Relaxed crystal structures

KNdCuO3 (C2/m), relaxed in r2SCAN:
{"group": "C2/m", "cell": {"a": 13.038, "b": 3.895, "c": 7.334, "beta": 105.28}, "sites": [["K", "4i", 0.1425, 0, 0.0637], ["Nd", "4i", 0.1498, 0, 0.58], ["Cu", "4i", 0.4929, 0, 0.7164], ["O", "4i", 0.0069, 0, 0.2953], ["O", "4i", 0.3374, 0, 0.6349], ["O", "4i", 0.3543, 0, 0.2234]]}

NdCuO2 (R-3m), relaxed in r2SCAN:
{"group": "R-3m", "cell": {"a": 3.747, "c": 17.007}, "sites": [["Cu", "3a", 0, 0, 0], ["Nd", "3b", 0, 0, 0.5], ["O", "6c", 0, 0, 0.1057]]}

CuScO2 (P63/mmc), relaxed in PBEsol:
{"group": "P6_3/mmc", "cell": {"a": 3.203, "c": 11.284}, "sites": [["Sc", "2a", 0, 0, 0], ["Cu", "2c", "1/3", "2/3", 0.25], ["O", "4f", "1/3", "2/3", 0.0895]]}
